Relaxed structures from a DFT study of these cases:
- an O vacancy with added N near the interface of amorphous Al2O3 on amorphous InGaZnO4
- an O vacancy near the interface of amorphous Al2O3 on amorphous InGaZnO4

They can include metastable forms and reference structures, such as a clean host or a free molecule. Learned potentials proposed many of the starting structures, and made any amorphous part.

A periodic cell (Al52Ga20In20NO157Zn20, charge +3, net moment 2 μB), relaxed in r2SCAN:
270
Lattice="11 0 0 0 11 0 0 0 25.6374" pbc="T T T"
O 7.547 9.514 0.226
Ga 8.348 3.675 0.298
O 0.378 9.775 0.33
In 2.706 3.919 0.542
Zn 6.831 0.236 0.591
Zn 3.667 0.475 0.681
O 5.915 7.144 0.683
Ga 5.802 5.234 1.104
O 8.976 5.264 1.095
In 3.899 7.542 1.136
O 5.851 3.189 1.178
O 3.927 5.425 1.328
In 9.299 9.052 1.252
In 10.97 5.852 1.356
O 3.051 2.129 1.619
O 9.147 2.603 1.603
Zn 0.057 2.723 1.603
O 3.349 9.616 1.557
O 0.402 0.8 1.778
Zn 1.598 10.159 1.977
O 5.537 0.282 2.126
O 1.004 4.254 2.26
Ga 5.828 2.037 2.563
O 9.738 7.387 2.567
O 8.816 10.495 2.664
O 6.463 5.51 2.895
Zn 8.461 5.726 2.993
O 4.498 7.698 3.137
Ga 10.39 0.229 3.246
O 1.252 6.691 3.304
Ga 2.908 1.98 3.438
Zn 8.868 2.79 3.509
O 0.447 9.647 3.502
In 4.396 9.867 3.457
O 7.205 1.891 3.761
O 2.808 0.212 3.874
O 4.651 2.607 3.903
Ga 10.9 7.86 3.926
Zn 5.102 4.652 4.026
Ga 1.482 4.823 3.955
O 9.36 4.466 4.261
Zn 3.021 7.083 4.255
In 6.18 7.344 4.388
In 7.59 10.901 4.432
O 1.78 2.95 4.462
O 3.297 5.175 4.536
O 6.156 9.434 4.455
O 10.134 1.455 4.559
Zn 1.661 10.077 5.041
O 8.039 6.874 5.093
O 3.067 8.784 5.11
O 6.248 4.134 5.549
Ga 5.714 2.359 5.561
Zn 0.113 2.93 5.63
O 10.812 7.992 5.702
O 0.89 4.928 5.774
O 8.991 10.101 5.753
In 8.365 4.932 6.011
O 6.7 0.931 6.082
O 5.117 6.779 6.13
In 2.806 3.988 6.341
O 4.109 2.25 6.566
In 8.842 8.201 6.702
O 1.007 10.707 6.743
Zn 0.391 6.478 6.796
In 9.954 0.54 6.896
In 3.973 8.268 6.956
Zn 2.71 0.897 7.138
O 9.703 2.675 7.069
O 1.461 2.566 7.202
O 4.212 10.359 7.339
Zn 5.678 5.366 7.403
O 9.527 6.21 7.428
O 1.865 7.621 7.603
O 7.445 4.461 7.829
O 7.082 8.769 7.803
In 6.419 10.793 7.777
Ga 0.927 9.223 7.888
O 3.998 4.476 7.987
O 8.435 0.411 8.383
In 8.025 2.563 8.532
Ga 4.367 2.701 8.54
O 10.203 8.901 8.457
O 6.023 1.888 8.646
In 0.215 3.102 8.803
O 3.312 1.159 9.1
Zn 8.56 5.528 9.06
O 4.237 8.29 9.082
O 10.939 1.019 9.197
Ga 3.891 10.187 9.241
O 5.954 6.084 9.301
O 1.984 9.74 9.367
Zn 2.314 7.589 9.584
O 9.419 3.804 9.705
In 6.348 8.132 9.662
O 5.68 10.391 9.878
Zn 1.609 0.552 10.001
O 1.601 3.906 10.115
Ga 10.022 7.946 10.073
O 8.355 7.094 10.227
In 9.393 0.202 10.344
O 4.496 3.411 10.389
Ga 4.739 5.264 10.373
O 0.529 6.97 10.381
Zn 5.974 1.323 10.556
O 7.894 1.659 10.641
O 3.225 6.371 10.777
Ga 2.861 3.012 11.22
O 9.776 9.389 11.258
O 2.138 1.39 11.623
In 1.332 5.448 11.617
In 9.013 2.984 11.728
O 3.416 9.333 11.808
O 5.439 5.902 12.05
Zn 7.517 6.387 11.982
Ga 4.255 7.499 11.982
O 5.932 8.449 11.984
O 10.176 1.129 12.259
O 5.16 1.221 12.268
O 10.847 3.75 12.362
Zn 5.03 10.312 12.356
O 8.155 4.681 12.484
O 2.791 4.2 12.609
Ga 0.916 1.175 12.952
Ga 9.797 8.945 13.057
O 8.31 7.799 13.241
Ga 2.284 9.091 13.274
Zn 4.36 4.86 13.446
O 0.528 8.262 13.37
O 3.22 7.319 13.468
O 0.444 5.606 13.562
Ga 5.962 2.001 13.68
O 7.85 2.189 13.697
Ga 6.692 8.463 13.809
O 1.487 10.711 13.855
O 5.897 3.805 13.999
Al 7.719 4.12 14.099
O 6.255 10.22 14.071
Al 0.017 4.011 14.2
O 0.733 2.371 14.305
O 9.517 10.04 14.513
Al 0.588 6.983 14.605
In 9.289 1.129 14.854
O 9.367 3.818 14.908
O 7.425 5.629 15.058
O 3.088 9.227 15.058
O 5.701 7.633 15.23
O 4.111 5.7 15.325
Al 3.608 7.507 15.294
O 5.341 1.475 15.377
O 10.165 7.273 15.579
Al 1.925 10.43 15.615
O 1.934 6.75 15.665
Al 6.166 10.941 15.684
O 3.042 3.388 15.757
O 0.676 4.271 15.948
Al 5.795 5.751 15.854
Al 2.452 5.047 16.05
Al 9.796 9.028 15.998
Al 1.369 2.514 16.05
Al 8.61 6.532 16.064
O 7.817 0.327 16.231
O 2.206 1.002 16.256
O 8.152 8.307 16.312
O 0.431 9.688 16.336
Al 4.578 2.785 16.383
O 10.484 1.906 16.507
Al 9.712 3.578 16.724
O 5.703 4.145 16.776
O 5.493 9.765 16.797
Al 6.496 8.256 16.939
O 8.895 5.182 17.212
O 8.015 2.843 17.255
O 3.903 7.662 17.268
O 6.638 6.431 17.381
Al 7.228 4.371 17.643
O 2.691 10.177 17.651
Al 7.857 1.18 17.787
O 2.473 5.218 17.823
Al 4.138 9.309 17.827
O 4.25 1.963 17.896
O 1.506 2.612 18.011
Al 2.597 1.072 18.103
Al 0.943 9.6 18.052
Al 2.688 6.88 18.327
O 10.293 3.543 18.497
O 1.341 7.968 18.547
O 10.158 9.113 18.543
O 6.428 0.564 18.614
Al 10.86 1.812 18.631
O 9.29 0.851 18.748
Al 1.138 4.317 18.668
O 6.727 8.533 18.712
O 0.85 0.233 18.791
O 0.101 5.765 18.908
Al 9.435 5.074 19.239
Al 7.182 6.825 19.172
O 7.441 4.78 19.349
Al 10.67 7.463 19.278
Al 5.076 1.562 19.442
O 8.92 6.86 19.365
O 4.509 9.363 19.615
Al 9.446 10.327 19.62
Al 6.334 10.011 19.748
O 3.284 0.931 19.859
O 3.406 6.769 19.948
O 0.447 1.945 20.42
O 5.969 2.83 20.425
O 1.873 4.246 20.353
O 5.916 6.424 20.367
O 7.948 10.224 20.462
Al 0.982 0.228 20.675
Al 4.797 7.793 20.742
O 5.524 0.39 20.85
Al 6.134 4.646 20.785
O 2.069 9.768 20.828
Al 3.739 10.532 20.901
O 9.771 4.688 20.955
O 0.088 7.486 21.012
O 10.441 10.408 21.025
Al 2.933 5.487 21.066
Al 1.301 2.991 21.488
O 6.136 8.826 21.454
O 4.366 4.597 21.636
Al 1.666 8.166 21.708
Al 6.579 1.684 21.791
Al 0.053 5.766 21.826
O 3.576 8.178 22.07
Al 7.546 9.655 22.069
O 8.265 2.314 22.247
O 1.803 6.281 22.168
O 7.174 4.844 22.299
Al 8.862 4.169 22.396
O 0.979 0.515 22.51
O 2.697 2.453 22.529
O 0.457 3.972 22.665
O 3.835 10.908 22.718
O 9.038 9.104 22.847
Al 10.579 10.272 22.789
Al 4.143 3.389 22.915
O 6.951 0.095 22.988
O 5.632 2.454 23.098
O 9.761 5.938 23.08
O 0.788 8.93 23.211
Al 2.459 0.838 23.311
Al 9.144 7.48 23.531
Al 6.533 5.714 23.713
O 4.943 6.331 23.743
Al 4.103 7.813 23.686
Al 5.313 10.765 23.68
Al 8.704 1.667 23.859
O 7.478 7.203 24.02
O 9.977 0.422 24.186
O 9.345 3.484 24.204
O 5.286 9.077 24.29
Al 0.15 3.794 24.356
O 4.094 3.471 24.689
Al 1.244 8.652 24.863
O 2.163 0.333 24.96
Al 5.74 2.643 24.982
O 2.838 7.942 24.959
O 5.173 0.813 25.113
O 6.745 4.572 25.1
O 7.51 1.921 25.176
N 9.864 7.787 25.247
Al 6.596 8.236 25.159
O 0.557 2.381 25.314
O 1.038 4.928 25.356
O 0.135 7.309 25.425
Al 0.427 0.601 25.468

A periodic cell (Al52Ga20In20NO157Zn20, charge +1), relaxed in r2SCAN:
270
Lattice="11 0 0 0 11 0 0 0 25.6374" pbc="T T T"
O 0.475 7.441 0.019
O 7.557 9.516 0.259
O 0.382 9.893 0.297
Ga 8.248 3.541 0.359
In 2.631 3.98 0.495
Zn 6.811 0.219 0.596
Zn 3.664 0.503 0.678
O 5.887 7.16 0.686
Ga 5.819 5.258 1.103
In 10.674 5.85 1.11
In 3.857 7.543 1.139
O 5.94 3.193 1.189
O 8.713 5.115 1.221
In 9.356 9.004 1.208
O 3.922 5.424 1.283
O 3.065 2.2 1.591
O 9.162 2.473 1.611
Zn 0.061 2.767 1.641
O 3.327 9.637 1.564
O 0.466 0.855 1.829
Zn 1.564 10.139 1.962
O 5.48 0.294 2.097
O 0.86 4.415 2.2
Ga 5.789 2.033 2.565
O 9.707 7.302 2.648
O 8.841 10.434 2.661
O 6.403 5.53 2.936
Zn 8.435 5.722 3.116
O 4.451 7.707 3.142
Ga 10.389 0.233 3.219
Ga 2.862 1.996 3.4
Zn 8.833 2.751 3.491
O 1.321 6.757 3.47
O 0.441 9.639 3.508
In 4.373 9.874 3.465
O 7.165 1.858 3.764
O 2.809 0.244 3.902
O 4.616 2.603 3.901
Ga 1.427 4.889 3.91
Ga 10.896 7.841 3.946
Zn 5.071 4.637 4.051
O 1.681 2.982 4.347
O 9.327 4.381 4.331
Zn 3.043 7.092 4.355
In 6.151 7.338 4.37
O 6.168 9.424 4.4
In 7.615 10.879 4.434
O 3.271 5.145 4.545
O 10.073 1.404 4.574
Zn 1.652 10.081 5.035
O 7.99 6.822 5.122
O 3.101 8.834 5.162
Ga 5.687 2.316 5.556
Zn 0.029 2.941 5.571
O 6.22 4.093 5.572
O 10.777 7.999 5.735
O 0.848 4.902 5.768
O 8.944 10.081 5.819
O 6.668 0.886 6.08
In 8.318 4.883 6.054
O 5.085 6.775 6.124
In 2.753 3.942 6.297
O 4.074 2.208 6.549
In 8.811 8.17 6.722
Zn 0.366 6.455 6.78
O 0.981 10.674 6.755
In 9.932 0.516 6.943
In 3.978 8.268 7.002
Zn 2.69 0.855 7.138
O 1.407 2.502 7.129
O 9.66 2.646 7.078
Zn 5.629 5.348 7.407
O 9.5 6.184 7.431
O 4.216 10.351 7.396
O 1.856 7.582 7.612
O 7.041 8.751 7.823
In 6.403 10.788 7.811
O 3.951 4.441 7.939
O 7.402 4.451 7.875
Ga 0.9 9.174 7.875
O 8.405 0.395 8.444
Ga 4.339 2.687 8.519
O 10.18 8.869 8.466
O 6.006 1.881 8.642
In 8.019 2.561 8.572
In 0.22 3.087 8.766
O 3.274 1.155 9.097
Zn 8.557 5.521 9.072
O 4.216 8.283 9.124
O 10.884 1.023 9.241
O 5.887 6.074 9.296
Ga 3.866 10.173 9.297
O 1.952 9.712 9.361
Zn 2.266 7.534 9.6
O 9.45 3.827 9.675
In 6.325 8.106 9.684
O 5.656 10.409 9.936
Zn 1.567 0.517 9.986
O 1.647 3.91 10.006
Ga 9.993 7.937 10.091
O 8.32 7.084 10.232
In 9.346 0.214 10.429
O 4.493 3.393 10.366
Ga 4.696 5.253 10.396
O 0.477 6.928 10.389
Zn 5.969 1.397 10.571
O 7.903 1.745 10.678
O 3.184 6.351 10.803
Ga 2.831 2.999 11.172
O 9.746 9.369 11.278
O 2.091 1.386 11.586
In 1.192 5.335 11.621
In 9.143 3.038 11.728
O 3.424 9.342 11.778
Zn 7.506 6.375 12
Ga 4.229 7.487 11.979
O 5.931 8.427 11.983
O 5.415 5.897 12.057
O 5.155 1.227 12.275
O 10.971 3.656 12.301
Zn 5.072 10.309 12.291
O 10.076 1.003 12.402
O 8.11 4.656 12.46
O 2.797 4.172 12.566
Ga 0.862 1.253 12.917
Ga 9.811 8.957 13.094
O 8.32 7.79 13.255
Ga 2.299 9.129 13.259
Zn 4.329 4.841 13.445
O 0.549 8.293 13.391
O 3.231 7.369 13.491
O 0.546 5.632 13.637
Ga 5.956 2.012 13.684
O 7.827 2.2 13.739
Ga 6.701 8.462 13.804
O 1.509 10.765 13.806
O 5.876 3.815 14.019
Al 0.04 4.008 14.097
Al 7.721 4.099 14.085
O 6.277 10.221 14.05
O 0.731 2.356 14.348
Al 0.64 7.014 14.634
O 9.524 10.012 14.572
In 9.325 1.119 14.794
O 9.397 3.833 14.866
O 7.437 5.621 15.048
O 3.104 9.27 15.061
O 5.713 7.635 15.225
O 4.11 5.715 15.318
Al 3.625 7.54 15.303
O 5.336 1.466 15.377
Al 1.922 10.478 15.547
O 10.205 7.29 15.606
O 1.964 6.797 15.732
Al 6.192 10.945 15.665
O 3.048 3.401 15.753
Al 5.8 5.743 15.834
O 0.671 4.265 15.98
Al 2.445 5.061 16.046
Al 8.644 6.532 16.025
Al 1.375 2.518 16.055
Al 9.824 9.031 16.074
O 7.835 0.341 16.214
O 2.23 1.007 16.267
O 8.165 8.288 16.316
O 0.483 9.706 16.321
Al 4.587 2.791 16.371
O 10.493 1.897 16.527
Al 9.767 3.599 16.681
O 5.715 4.144 16.767
O 5.528 9.772 16.786
Al 6.507 8.246 16.931
O 8.041 2.857 17.241
O 8.917 5.192 17.188
O 3.943 7.687 17.275
O 6.63 6.422 17.376
Al 7.25 4.383 17.617
O 2.744 10.205 17.708
Al 7.88 1.192 17.763
O 2.505 5.221 17.823
Al 4.186 9.331 17.836
O 4.277 1.974 17.892
O 1.53 2.61 18.017
Al 1.003 9.62 18.027
Al 2.628 1.08 18.105
Al 2.71 6.892 18.305
O 10.315 3.554 18.484
O 1.363 7.986 18.53
O 10.165 9.124 18.465
O 6.463 0.566 18.619
Al 10.865 1.813 18.597
Al 1.15 4.321 18.643
O 6.741 8.534 18.706
O 0.854 0.23 18.788
O 9.296 0.85 18.75
O 0.123 5.78 18.872
Al 9.455 5.088 19.203
Al 7.2 6.823 19.152
Al 10.694 7.474 19.24
O 7.462 4.795 19.327
O 8.943 6.878 19.325
Al 5.107 1.566 19.433
O 4.548 9.373 19.628
Al 9.471 10.319 19.6
Al 6.373 10.009 19.767
O 3.322 0.947 19.863
O 3.422 6.778 19.934
O 1.877 4.249 20.336
O 0.445 1.935 20.401
O 5.988 2.846 20.409
O 5.935 6.431 20.352
O 7.992 10.181 20.474
Al 0.983 0.223 20.668
Al 4.823 7.797 20.739
Al 6.159 4.66 20.775
O 2.091 9.78 20.817
O 5.565 0.401 20.853
O 9.775 4.733 20.924
Al 3.759 10.537 20.896
Al 2.94 5.491 21.043
O 0.12 7.508 20.973
O 10.458 10.377 21.019
Al 1.294 2.991 21.458
O 6.17 8.825 21.467
O 4.375 4.606 21.621
Al 1.687 8.176 21.707
Al 6.603 1.707 21.768
Al 0.047 5.802 21.798
O 3.595 8.198 22.049
O 1.806 6.274 22.148
Al 7.604 9.618 22.098
O 8.277 2.34 22.212
O 7.202 4.863 22.282
Al 8.897 4.198 22.388
O 0.999 0.509 22.495
O 2.696 2.466 22.499
O 0.393 3.921 22.624
O 3.866 10.922 22.71
Al 10.591 10.256 22.797
Al 4.142 3.396 22.896
O 9.082 9.064 22.918
O 7.02 0.117 22.978
O 5.627 2.45 23.077
O 9.791 5.945 23.073
O 0.821 8.934 23.213
Al 2.479 0.852 23.288
Al 6.578 5.733 23.706
O 5.009 6.401 23.674
Al 9.272 7.465 23.74
Al 4.177 7.885 23.66
Al 5.363 10.811 23.661
Al 8.68 1.656 23.819
O 9.987 0.459 24.144
O 7.562 7.173 24.12
O 9.303 3.476 24.213
O 5.384 9.119 24.247
Al 0.097 3.753 24.314
O 4.059 3.473 24.669
O 2.182 0.38 24.941
O 2.943 8.072 24.924
Al 1.315 8.754 24.88
Al 5.724 2.686 24.965
O 6.659 4.534 25.045
O 5.176 0.84 25.1
O 7.494 1.902 25.156
Al 6.626 8.236 25.179
O 0.551 2.404 25.333
O 0.955 4.924 25.262
N 9.979 7.572 25.448
Al 0.436 0.647 25.46

A periodic cell (Al52Ga20In20NO157Zn20, charge +2, net moment 1 μB), relaxed in r2SCAN:
270
Lattice="11 0 0 0 11 0 0 0 25.6374" pbc="T T T"
O 7.538 9.514 0.224
Ga 8.342 3.68 0.276
O 0.382 9.767 0.304
In 2.695 3.906 0.539
Zn 6.816 0.24 0.571
Zn 3.673 0.472 0.671
O 5.907 7.143 0.684
Ga 5.786 5.227 1.103
O 8.964 5.273 1.076
In 3.89 7.537 1.136
O 5.839 3.183 1.173
O 3.911 5.421 1.318
In 9.287 9.045 1.253
In 10.962 5.841 1.365
O 3.348 9.605 1.549
O 3.036 2.12 1.615
O 9.126 2.606 1.58
Zn 0.038 2.707 1.595
O 0.396 0.783 1.744
Zn 1.594 10.145 1.959
O 5.5 0.292 2.087
O 0.98 4.234 2.27
Ga 5.826 2.03 2.563
O 9.735 7.382 2.562
O 8.817 10.463 2.689
O 6.436 5.508 2.894
Zn 8.432 5.73 2.967
O 4.48 7.695 3.144
Ga 10.396 0.22 3.223
O 1.239 6.666 3.318
Ga 2.91 1.962 3.435
Zn 8.853 2.793 3.491
O 0.454 9.637 3.498
In 4.405 9.867 3.45
O 7.192 1.872 3.772
O 2.807 0.192 3.868
O 4.646 2.595 3.902
Ga 10.896 7.849 3.926
Zn 5.08 4.648 4.043
Ga 1.446 4.788 3.977
O 9.312 4.485 4.233
Zn 3.009 7.067 4.277
In 6.169 7.357 4.39
O 6.187 9.45 4.416
O 10.113 1.493 4.461
O 1.775 2.914 4.465
O 3.267 5.155 4.545
In 7.645 10.911 4.498
Zn 1.661 10.058 5.048
O 8.03 6.896 5.086
O 3.077 8.769 5.137
O 6.237 4.117 5.543
Ga 5.72 2.336 5.566
Zn 0.112 2.771 5.655
O 10.819 7.969 5.703
O 0.853 4.857 5.791
O 9.031 10.118 5.834
In 8.336 4.946 5.988
O 6.705 0.915 6.121
O 5.122 6.757 6.127
In 2.782 3.927 6.34
O 4.114 2.203 6.564
In 8.836 8.19 6.714
Zn 0.379 6.431 6.784
O 1.033 10.648 6.776
In 3.99 8.239 6.985
O 9.717 2.536 7.117
In 9.98 0.408 7.162
Zn 2.743 0.831 7.164
O 1.46 2.477 7.199
Zn 5.669 5.335 7.417
O 9.509 6.206 7.407
O 4.22 10.322 7.39
O 1.88 7.543 7.607
O 7.457 4.441 7.813
O 7.058 8.749 7.8
In 6.399 10.786 7.832
Ga 0.958 9.142 7.889
O 3.99 4.438 7.956
O 10.215 8.891 8.446
O 8.38 0.356 8.535
Ga 4.357 2.678 8.548
In 8.035 2.555 8.566
O 6.026 1.883 8.662
In 0.235 3.061 8.813
O 3.308 1.126 9.118
Zn 8.566 5.525 9.05
O 4.246 8.251 9.107
O 10.889 0.975 9.277
O 5.941 6.044 9.308
Ga 3.889 10.136 9.316
O 1.982 9.682 9.378
Zn 2.292 7.498 9.598
O 9.454 3.831 9.666
In 6.354 8.095 9.672
O 5.678 10.389 9.931
Zn 1.597 0.484 10.006
O 1.663 3.919 10.014
Ga 10.014 7.955 10.089
O 8.344 7.094 10.215
O 4.502 3.389 10.384
Ga 4.726 5.248 10.411
O 0.491 6.932 10.373
In 9.327 0.231 10.516
Zn 5.981 1.39 10.588
O 7.903 1.779 10.7
O 3.208 6.344 10.81
Ga 2.838 3.007 11.19
O 9.763 9.368 11.294
O 2.078 1.4 11.587
In 1.201 5.348 11.631
In 9.134 3.077 11.738
O 3.441 9.349 11.773
Zn 7.512 6.399 12
Ga 4.246 7.489 11.987
O 5.948 8.425 11.989
O 5.426 5.9 12.068
O 5.158 1.224 12.283
O 10.967 3.678 12.299
Zn 5.08 10.307 12.324
O 10.069 1.021 12.44
O 8.099 4.681 12.471
O 2.796 4.179 12.579
Ga 0.865 1.266 12.932
Ga 9.818 8.953 13.114
O 8.326 7.79 13.266
Ga 2.307 9.138 13.257
O 0.558 8.301 13.395
Zn 4.326 4.85 13.456
O 3.234 7.382 13.491
O 0.558 5.645 13.644
Ga 5.953 2.022 13.692
O 7.823 2.217 13.751
Ga 6.707 8.461 13.819
O 1.513 10.773 13.803
O 5.868 3.822 14.029
Al 0.036 4.027 14.101
Al 7.711 4.114 14.095
O 6.276 10.221 14.059
O 0.734 2.381 14.348
Al 0.642 7.028 14.643
O 9.516 10.013 14.585
In 9.316 1.122 14.797
O 9.393 3.867 14.867
O 7.423 5.629 15.064
O 3.106 9.283 15.063
O 5.704 7.641 15.234
O 4.099 5.725 15.322
Al 3.622 7.55 15.306
O 5.325 1.471 15.381
Al 1.918 10.488 15.545
O 10.204 7.302 15.61
O 1.962 6.813 15.745
Al 6.184 10.952 15.67
O 3.037 3.413 15.758
Al 5.786 5.749 15.845
O 0.662 4.281 15.991
Al 8.647 6.537 16.016
Al 1.365 2.533 16.056
Al 2.437 5.073 16.052
Al 9.816 9.039 16.095
O 7.827 0.35 16.217
O 2.216 1.019 16.267
O 8.154 8.285 16.321
O 0.481 9.713 16.318
Al 4.575 2.8 16.371
O 10.482 1.914 16.521
Al 9.759 3.619 16.679
O 5.7 4.151 16.776
O 5.521 9.779 16.793
Al 6.496 8.246 16.934
O 8.032 2.881 17.233
O 8.909 5.214 17.201
O 3.93 7.698 17.277
O 6.604 6.425 17.395
Al 7.238 4.404 17.618
O 2.73 10.22 17.712
Al 7.868 1.218 17.755
O 2.491 5.233 17.831
Al 4.168 9.342 17.826
O 4.257 1.988 17.894
O 1.515 2.621 18.021
Al 0.992 9.633 18.022
Al 2.614 1.096 18.101
Al 2.69 6.908 18.301
O 10.138 9.131 18.441
O 10.303 3.568 18.486
O 1.343 8.002 18.545
O 6.443 0.593 18.605
Al 10.853 1.829 18.597
Al 1.136 4.333 18.642
O 9.282 0.875 18.744
O 6.728 8.542 18.71
O 0.833 0.241 18.787
O 0.108 5.791 18.888
Al 9.441 5.093 19.21
Al 7.183 6.831 19.16
Al 10.671 7.484 19.243
O 7.447 4.8 19.336
Al 5.089 1.587 19.429
O 8.924 6.883 19.358
O 4.531 9.389 19.621
Al 9.455 10.337 19.576
Al 6.35 10.037 19.725
O 3.294 0.967 19.867
O 3.405 6.798 19.935
O 1.862 4.265 20.341
O 0.437 1.951 20.415
O 5.974 2.854 20.419
O 5.922 6.442 20.37
O 7.965 10.217 20.441
Al 0.978 0.237 20.657
Al 4.805 7.815 20.735
O 5.544 0.413 20.842
Al 6.142 4.665 20.77
O 2.082 9.787 20.819
O 9.773 4.708 20.934
Al 3.747 10.557 20.884
Al 2.932 5.504 21.04
O 0.091 7.508 20.981
O 10.448 10.387 20.993
Al 1.293 3.008 21.468
O 6.137 8.841 21.473
O 4.36 4.612 21.625
Al 1.674 8.177 21.681
Al 6.58 1.708 21.777
Al 0.049 5.788 21.795
O 1.798 6.293 22.147
O 3.577 8.181 22.065
Al 7.556 9.669 22.052
O 8.268 2.326 22.231
O 7.18 4.853 22.292
Al 8.872 4.18 22.377
O 0.974 0.508 22.499
O 2.686 2.463 22.518
O 0.444 3.977 22.654
O 3.841 10.921 22.701
O 9.039 9.108 22.838
Al 10.581 10.266 22.764
Al 4.134 3.4 22.901
O 6.967 0.108 22.983
O 5.63 2.473 23.085
O 9.764 5.954 23.061
O 0.786 8.923 23.194
Al 2.457 0.843 23.293
Al 9.14 7.487 23.525
Al 6.533 5.716 23.705
O 4.945 6.336 23.744
Al 4.101 7.815 23.68
Al 5.32 10.765 23.657
Al 8.694 1.662 23.84
O 7.478 7.203 24.024
O 9.973 0.421 24.165
O 9.339 3.492 24.191
Al 0.144 3.795 24.345
O 5.28 9.082 24.287
O 4.083 3.473 24.678
Al 1.236 8.632 24.844
O 2.169 0.345 24.945
Al 5.732 2.647 24.968
O 2.833 7.933 24.951
O 5.17 0.816 25.086
O 6.732 4.571 25.093
O 7.502 1.924 25.157
N 9.858 7.787 25.244
Al 6.586 8.234 25.156
O 0.549 2.38 25.301
Al 0.429 0.595 25.444
O 1.03 4.922 25.36
O 0.125 7.298 25.425
